Relaxed surfaces of NbTeKO6 (Ima2)

Miller indices refer to the conventional cell with roughly a = 7.2 Å, b = 10.3 Å, c = 7.3 Å. A slab's termination, or an adsorbate's site, needn't be the most stable one. Unless it was free, the lattice is the bulk crystal's, which may come from another functional.

A (110) slab (8 K, 8 Nb, 48 O and 8 Te atoms), relaxed in r2SCAN with the first 18 atoms held:
72
Lattice="7.268 0 0 -0.3689 12.7944 0 0 0 27.3358" pbc="T T F"
O 1.25 2.831 12.624
O 4.028 2.936 12.613
O 2.631 5.286 12.623
O 4.7 9.228 12.624
O 0.209 9.333 12.613
O 6.08 11.683 12.623
K 5.861 6.302 12.98
K 2.043 12.699 12.98
Te 2.648 3.704 13.668
Te 6.097 10.101 13.668
K 6.104 2.109 14.355
K 2.286 8.506 14.355
O 2.669 2.125 14.723
O 1.264 4.47 14.713
O 4.08 4.52 14.711
O 6.119 8.522 14.723
O 0.261 10.917 14.711
O 4.713 10.867 14.713
Te 6.328 1.55 7.875
O 4.914 2.422 8.684
O 5.923 12.688 8.694
O 0.529 2.336 8.76
O 2.675 6.206 8.791
O 3.282 9.074 8.966
O 1.881 9.256 9.078
K 6.074 6.038 9.317
K 2.345 12.143 9.341
O 5.952 8.63 10.179
O 2.671 2.065 10.331
O 1.186 4.41 10.268
O 0.099 10.947 10.292
O 4.066 4.538 10.383
Nb 2.455 5.958 10.485
O 4.523 10.951 10.451
Te 0.904 2.634 10.725
Nb 4.475 2.806 10.718
Nb 0.68 9.162 10.687
O 0.962 7.208 10.798
Te 4.189 9.079 10.783
Nb 5.91 12.255 10.777
O 0.516 0.797 11.033
O 4.993 0.79 11.008
O 6.368 3.133 11.052
O 3.886 7.239 11.121
O 2.448 9.567 11.484
O 6.3 4.289 15.851
O 4.856 6.588 16.207
O 1.346 0.217 16.296
O 2.377 10.663 16.286
O 4.11 0.241 16.352
Nb 2.802 1.582 16.6
Nb 0.8 4.697 16.625
Te 4.551 4.752 16.556
O 0.476 6.615 16.602
Nb 4.276 11.057 16.589
Te 0.577 11.182 16.61
O 4.242 2.861 16.872
Nb 6.228 7.888 16.905
O 4.675 9.309 16.955
O 6.083 11.749 17.005
O 1.384 2.886 17.053
O 0.291 9.396 17.064
O 2.79 5.191 17.156
K 6.428 1.646 18.002
K 2.694 7.774 18.01
O 6.864 4.502 18.257
O 5.471 4.773 18.36
O 5.99 7.636 18.593
O 3.839 11.41 18.647
O 0.952 11.473 18.575
O 2.796 1.131 18.661
Te 2.42 12.255 19.466

A (100) slab (6 K, 6 Nb, 36 O and 6 Te atoms), relaxed in r2SCAN with the first 20 atoms held:
54
Lattice="7.4502 0 0 0 10.1842 0 0 0 27.1912" pbc="T T F"
Te 5.626 0 11.792
Te 1.901 5.092 11.792
O 0.535 6.346 12.184
O 3.269 6.348 12.195
O 4.26 8.931 12.184
O 6.994 8.929 12.195
O 5.66 0.741 13.596
K 1.318 1.357 13.596
K 5.043 3.735 13.596
O 1.935 4.351 13.596
O 5.591 6.93 13.596
Nb 7.305 7.534 13.596
Nb 3.58 7.742 13.596
O 1.866 8.346 13.596
O 0.535 6.346 15.007
O 3.269 6.348 14.996
O 4.26 8.931 15.007
O 6.994 8.929 14.996
Te 5.626 0 15.4
Te 1.901 5.092 15.4
O 6.453 9.87 6.862
K 1.605 0.352 7.542
O 3.918 9.273 7.983
Te 5.363 0.182 8.207
O 4.22 1.708 8.401
O 6.859 1.441 8.749
O 1.829 2.393 9.652
K 3.974 7.242 9.753
O 5.541 3.437 10.022
O 2.11 5.306 9.979
O 5.726 9.559 9.954
Nb 3.641 2.613 10.123
Nb 7.248 2.667 10.162
O 4.197 1.204 11.245
O 6.926 1.373 11.497
O 0.494 3.782 11.54
O 3.293 3.661 11.636
O 3.293 3.661 15.555
O 6.926 1.373 15.694
O 0.494 3.782 15.651
O 4.197 1.204 15.946
Nb 7.248 2.667 17.029
Nb 3.641 2.613 17.069
O 5.541 3.437 17.169
O 2.11 5.306 17.212
O 5.726 9.559 17.237
K 3.974 7.242 17.438
O 1.829 2.393 17.539
O 6.859 1.441 18.442
O 4.22 1.708 18.79
Te 5.363 0.182 18.984
O 3.918 9.273 19.208
K 1.605 0.352 19.649
O 6.453 9.87 20.329

A (110) slab (4 K, 4 Nb, 24 O and 4 Te atoms), relaxed in r2SCAN with the first 14 atoms held:
36
Lattice="7.268 0 0 -3.4496 6.3972 0 0 0 25.8563" pbc="T T F"
Te 2.751 0.572 11.133
K 2.515 4.372 11.821
O 4.131 1.341 12.188
O 1.353 1.446 12.177
O -0.715 5.388 12.178
O 6.454 1.109 13.673
O 0.581 3.46 13.68
O 5.034 3.506 13.668
Nb -0.932 4.726 14.017
Nb 4.572 1.44 14.137
Te 0.96 1.641 14.077
O 2.741 2.171 14.474
O 0.667 6.113 14.486
O -2.117 6.225 14.482
O 2.907 2.422 7.159
O -2.296 5.873 7.225
O 5.627 0.523 7.821
O 0.714 4.447 7.759
Te 0.446 6.271 8.018
Nb 2.02 3.089 8.473
Nb -3.291 6.335 8.549
O 0.511 1.886 8.803
O 3.104 4.646 9.125
O 2.892 2.14 10.046
O 0.651 6.125 9.969
K -1.658 3.137 10.128
O -2.023 6.089 10.077
O 5.068 1.789 16.029
O 0.525 1.929 15.964
O -0.612 4.369 15.96
K 2.555 3.95 16.481
Te -0.984 2.838 17.02
K 1.736 0.017 17.543
O 4.977 3.737 17.912
O -0.361 1.622 18.421
O 0.46 2.967 18.352

A (011) slab (8 K, 8 Nb, 48 O and 8 Te atoms), relaxed in r2SCAN with the first 24 atoms held:
72
Lattice="7.268 0 0 0.1033 12.5283 0 0 0 27.586" pbc="T T F"
Nb 4.59 0.547 11.738
Nb 1.008 6.811 11.738
Te 0.935 0.535 11.948
Te 6.412 3.667 11.948
Te 4.62 6.799 11.948
Te 2.829 9.931 11.948
O 5.031 2.412 12.31
O 2.839 6.245 12.31
O 1.449 8.677 12.31
O 6.525 12.509 12.31
O 0.541 2.388 12.413
O 4.227 8.652 12.413
K 2.955 3.768 13.682
K 6.641 10.032 13.682
O 1.314 0.287 13.793
O 4.128 0.283 13.841
O 6.39 4.119 13.793
O 0.546 6.547 13.841
O 5 6.551 13.793
O 2.808 10.383 13.793
Nb 6.512 5.802 14.867
Nb 2.93 12.066 14.867
K 6.648 1.723 15.285
K 3.065 7.988 15.285
O 6.624 1.741 7.444
O 3.068 8.079 7.499
K 0.665 8.937 8.347
O 5.478 9.286 8.469
Nb 3.984 8.482 8.936
Nb 6.485 1.613 9.149
K 2.75 4.718 9.614
O 4.944 0.774 9.865
O 0.669 0.771 10.044
O 6.415 3.294 10.029
O 1.409 6.965 10.029
O 4.276 6.9 10.082
O 2.829 9.577 10.092
O 2.734 1.12 11.61
O 0.56 4.846 11.581
O 4.96 4.893 11.577
O 6.382 7.344 11.622
O 1.408 11.217 11.556
O 4.217 11.228 11.624
O 1.147 10.976 15.759
O 4.802 4.663 15.911
O 0.554 4.734 15.967
O 3.995 11.032 16.147
O 2.533 0.918 16.183
O 6.285 7.031 16.281
O 1.065 2.615 17.378
O 4.74 8.79 17.503
Nb 0.779 10.719 17.491
Nb 4.458 4.414 17.645
O 6.174 11.249 17.625
O 3.921 2.578 17.695
O 0.268 8.833 17.659
Te 0.735 4.444 17.781
Te 4.366 10.691 18.044
Te 2.462 1.316 18.099
O 2.54 4.863 18.059
Te 6.163 7.596 18.156
O 2.508 10.13 18.169
O 1.147 12.526 18.194
O 6.264 3.832 18.314
O 4.779 6.201 18.304
O 3.875 0.065 18.409
O 0.371 6.166 18.465
K 6.168 1.009 19.47
O 2.193 1.962 19.761
O 4.688 10.429 19.798
O 6.134 7.906 19.921
K 3.377 8.148 20.101

A (001) slab (6 K, 6 Nb, 36 O and 6 Te atoms), relaxed in r2SCAN with the first 22 atoms held:
54
Lattice="7.2162 0 0 0 10.1842 0 0 0 26.7352" pbc="T T F"
O 0.392 3.838 11.505
O 3.216 3.838 11.505
O 4 6.346 11.505
O 6.824 6.346 11.505
K 5.412 1.357 12.288
K 1.804 8.827 12.288
O 1.804 1.838 12.836
O 5.412 8.346 12.836
O 5.412 4.351 12.905
Te 0 5.092 12.872
Te 3.608 5.092 12.872
O 1.804 5.833 12.905
O 0.404 3.836 14.239
O 3.205 3.836 14.239
O 4.012 6.348 14.239
O 6.813 6.348 14.239
Nb 1.804 2.442 14.55
Nb 5.412 7.742 14.55
O 0.392 1.254 15.23
O 3.216 1.254 15.23
O 4 8.931 15.23
O 6.824 8.931 15.23
O 0.291 0.505 7.42
O 3.899 9.679 7.42
Te 0.1 0.056 9.13
Te 3.708 10.128 9.13
O 1.585 3.589 9.168
K 5.951 3.867 9.222
K 2.343 6.317 9.222
O 5.193 6.596 9.168
O 5.492 0.764 9.347
O 1.884 9.421 9.347
O 3.232 1.47 10.091
O 6.84 8.714 10.091
O 0.47 1.255 10.513
O 4.078 8.929 10.513
Nb 1.816 2.761 10.707
Nb 5.425 7.423 10.707
K 5.412 3.775 16.015
K 1.804 6.409 16.015
O 1.808 3.469 16.503
O 5.416 6.715 16.503
Te 0 0 16.612
Te 3.608 0 16.612
O 5.412 0.681 16.562
O 1.804 9.503 16.562
O 0.292 1.307 17.97
O 3.317 1.305 17.971
O 3.901 8.877 17.97
O 6.925 8.879 17.971
Nb 1.805 2.52 18.086
Nb 5.413 7.664 18.086
O 1.805 3.609 19.408
O 5.413 6.575 19.408
